Relaxed crystal structures

CsVF6 (R-3m), relaxed in r2SCAN+rVV10:
{"group": "R-3m", "cell": {"a": 7.77, "c": 7.74}, "sites": [["Cs", "3a", 0, 0, 0], ["V", "3b", 0, 0, 0.5], ["F", "18h", 0.1075, 0.8925, 0.6342]]}

PbGeF6 (R-3m), relaxed in r2SCAN+rVV10:
{"group": "R-3m", "cell": {"a": 7.128, "c": 6.84}, "sites": [["Pb", "3a", 0, 0, 0], ["Ge", "3b", 0, 0, 0.5], ["F", "18h", 0.1165, 0.8835, 0.6582]]}

TlBiF6 (R-3), relaxed in r2SCAN+rVV10:
{"group": "R-3", "cell": {"a": 7.555, "c": 7.637}, "sites": [["Tl", "3a", 0, 0, 0], ["Bi", "3b", 0, 0, 0.5], ["F", "18f", 0.0517, 0.8176, 0.6575]]}

SnPoF6 (Fm-3m), relaxed in r2SCAN:
{"group": "Fm-3m", "cell": {"a": 9.04}, "sites": [["Sn", "4a", 0, 0, 0], ["Po", "4b", 0.5, 0.5, 0.5], ["F", "24e", 0.2621, 0, 0]]}

PbPoF6 (R-3), relaxed in r2SCAN+rVV10:
{"group": "R-3", "cell": {"a": 5.395, "c": 17.231}, "sites": [["Pb", "3a", 0, 0, 0], ["Po", "3b", 0, 0, 0.5], ["F", "18f", 0.3412, 0.3543, 0.0912]]}

PbPoF6 (Fm-3m), relaxed in r2SCAN+rVV10:
{"group": "Fm-3m", "cell": {"a": 9.15}, "sites": [["Pb", "4a", 0, 0, 0], ["Po", "4b", 0.5, 0.5, 0.5], ["F", "24e", 0.2661, 0, 0]]}

TiSnF6 (R-3), relaxed in r2SCAN+rVV10:
{"group": "R-3", "cell": {"a": 5.199, "c": 15.066}, "sites": [["Ti", "3a", 0, 0, 0], ["Sn", "3b", 0, 0, 0.5], ["F", "18f", 0.0209, 0.3026, 0.9274]]}

TiGeF6 (R-3), relaxed in r2SCAN+rVV10:
{"group": "R-3", "cell": {"a": 5.098, "c": 14.506}, "sites": [["Ge", "3a", 0, 0, 0], ["Ti", "3b", 0, 0, 0.5], ["F", "18f", 0.331, 0.3665, 0.0914]]}
